Relaxed structures: Cmcm ZrSi2(001) on I41/amd TiO2(112)

4 cells of ZrSi2(001) on 4 of TiO2(112), with [100] along [3-1-1]; the film is strained by +4.6% and +2.5% in the plane and −2.0% along its normal. The learned potential PET-MAD placed the film on the substrate, for up to three pairs of terminations. DFT then relaxed up to 6 Å on each side of the interface, with the rest of the substrate held and the rest of the film rigid, and the same atoms of each slab alone.

The strained slab of Cmcm ZrSi2(001) alone (56 Si and 28 Zr atoms), relaxed in r2SCAN+rVV10:
84
Lattice="5.3533 5.4594 0 -10.7065 10.9188 0 0 0 25.6" pbc="T T F"
Si 1.057 2.385 7.269
Si 3.734 5.114 7.269
Si -5.634 6.479 7.268
Si -2.958 9.209 7.269
Zr -1.707 2.452 7.516
Zr 0.97 5.181 7.516
Si -1.87 5.344 7.53
Si 0.806 8.073 7.53
Zr -5.722 9.276 7.516
Si -8.562 9.438 7.53
Zr -3.045 12.005 7.516
Si -5.885 12.168 7.531
Si -3.299 4.077 9.123
Si -0.622 6.806 9.123
Zr -3.522 7.038 9.107
Zr -0.846 9.768 9.107
Si -7.314 10.901 9.123
Zr -10.214 11.133 9.107
Si -4.637 13.631 9.123
Zr -7.537 13.862 9.107
Si 0.175 3.275 9.238
Si 2.851 6.005 9.238
Si -6.517 7.369 9.238
Si -3.84 10.099 9.238
Si 1.285 2.127 10.977
Zr -1.741 2.49 11.02
Si 3.961 4.856 10.977
Zr 0.936 5.22 11.02
Si -1.954 5.428 10.975
Si -5.407 6.221 10.977
Si 0.722 8.158 10.975
Si -2.73 8.951 10.977
Zr -5.756 9.314 11.02
Si -8.646 9.523 10.975
Zr -3.079 12.044 11.02
Si -5.969 12.253 10.975
Si 0.187 3.266 12.801
Si -3.284 4.071 12.803
Si 2.864 5.996 12.801
Si -0.608 6.8 12.803
Zr -3.479 6.985 12.801
Si -6.505 7.361 12.801
Zr -0.802 9.715 12.801
Si -3.828 10.091 12.801
Si -7.299 10.895 12.803
Zr -10.171 11.079 12.801
Si -4.623 13.625 12.803
Zr -7.494 13.809 12.801
Si 1.31 2.096 14.603
Zr -1.753 2.501 14.571
Si 3.986 4.825 14.603
Zr 0.924 5.23 14.571
Si -1.952 5.424 14.563
Si -5.382 6.19 14.603
Si 0.724 8.154 14.563
Si -2.705 8.92 14.603
Zr -5.768 9.325 14.571
Si -8.644 9.519 14.563
Zr -3.091 12.055 14.571
Si -5.967 12.248 14.563
Si 0.208 3.244 16.352
Si -3.296 4.077 16.421
Si 2.885 5.974 16.352
Si -0.619 6.806 16.421
Si -6.483 7.339 16.352
Si -3.807 10.069 16.352
Si -7.311 10.901 16.421
Si -4.634 13.63 16.421
Zr -3.507 7.019 16.489
Zr -0.83 9.748 16.489
Zr -10.198 11.113 16.489
Zr -7.522 13.843 16.489
Si -1.855 5.327 18.005
Si 0.822 8.057 18.005
Si -8.546 9.422 18.005
Si -5.87 12.151 18.005
Zr -1.717 2.473 18.068
Zr 0.959 5.203 18.068
Zr -5.732 9.297 18.068
Zr -3.056 12.027 18.068
Si 1.056 2.396 18.357
Si 3.733 5.126 18.357
Si -5.635 6.491 18.357
Si -2.958 9.22 18.357
